Relaxed point defects in YAsO4 (I41/a)

Each is one defect in a periodic cell, named by the atoms that it adds and removes. Nearby atoms may have rearranged, and its site needn't be the most stable one. Unless it was free, the lattice is the bulk crystal's, which may come from another functional.

One O vacancy (As16O63Y16), relaxed in r2SCAN:
95
Lattice="-9.9928 0 0 0 -9.9928 0 14.9892 14.9892 11.2139" pbc="T T T"
O -8.752 -7.979 0.494
O -3.752 -8.011 0.53
O -6.239 -4.488 0.524
O -8.711 -3.018 0.516
O -3.725 -3.019 0.526
O -6.237 0.497 0.521
O -1.261 0.552 0.55
O -1.241 -4.445 0.55
Y -7.531 -6.272 1.385
Y -2.443 -6.279 1.412
As -4.968 -3.779 1.396
As 0.021 -3.719 1.413
Y -7.407 -1.32 1.359
Y -2.476 -1.205 1.391
As -4.999 1.25 1.408
As 0.088 1.153 1.548
O -4.243 -5.016 2.298
O 0.751 -4.954 2.31
O -5.703 -2.518 2.283
O -0.65 -2.396 2.271
O -4.278 -0.003 2.308
O -5.745 2.489 2.293
O -0.707 2.566 2.269
O -1.756 -4.974 3.324
O 3.234 -5.011 3.327
O -3.209 -2.482 3.342
O 1.782 -2.484 3.333
O -1.708 -0.017 3.345
O 3.11 -0.023 3.258
O -3.223 2.481 3.331
O 1.762 2.502 3.331
As -2.515 -3.756 4.219
As 2.5 -3.761 4.207
Y 4.987 -1.258 4.206
As -2.48 1.235 4.211
As 2.476 1.241 4.203
Y -0.019 3.737 4.189
Y 4.993 3.729 4.197
Y -0.031 -1.338 4.299
O 1.196 0.497 5.039
O -1.26 -3.044 5.125
O 3.753 -3.028 5.092
O 6.259 0.491 5.084
O 3.758 1.928 5.07
O -1.249 1.974 5.111
O 1.241 5.514 5.094
O 6.232 5.497 5.094
O -1.248 -0.542 6.143
O 3.732 -0.529 6.107
O 1.258 2.989 6.123
O 6.241 3.001 6.135
O -1.247 4.462 6.138
O 3.753 4.452 6.124
O 6.237 7.998 6.133
O 1.239 7.993 6.151
Y -0.005 1.24 7.016
Y 5.001 1.235 7.016
As 2.502 3.727 7.014
As 7.492 3.734 7.022
Y 4.995 6.226 7.016
As 2.501 8.728 7.021
As 7.488 8.721 7.027
Y 0.004 6.212 7.05
O 3.24 2.478 7.895
O 8.229 2.482 7.903
O 1.78 4.977 7.907
O 6.763 4.987 7.906
O 3.237 7.477 7.892
O 8.223 7.475 7.91
O 1.771 9.992 7.885
O 6.767 9.988 7.893
O 5.742 2.492 8.943
O 10.734 2.488 8.932
O 4.292 4.994 8.947
O 9.255 4.988 8.943
O 5.724 7.5 8.921
O 10.741 7.478 8.945
O 4.273 10 8.919
O 9.269 9.978 8.929
As 5.012 3.74 9.834
As 10.008 3.744 9.812
As 4.996 8.745 9.814
As 10.004 8.731 9.822
Y 7.508 11.221 9.808
Y 12.501 11.232 9.824
Y 12.534 6.236 9.859
Y 7.462 6.259 9.856
O 6.261 4.453 10.745
O 11.25 4.475 10.704
O 8.746 8.006 10.702
O 13.706 8.056 10.67
O 6.243 9.495 10.689
O 11.244 9.48 10.704
O 8.764 12.989 10.701
O 13.744 13.005 10.702
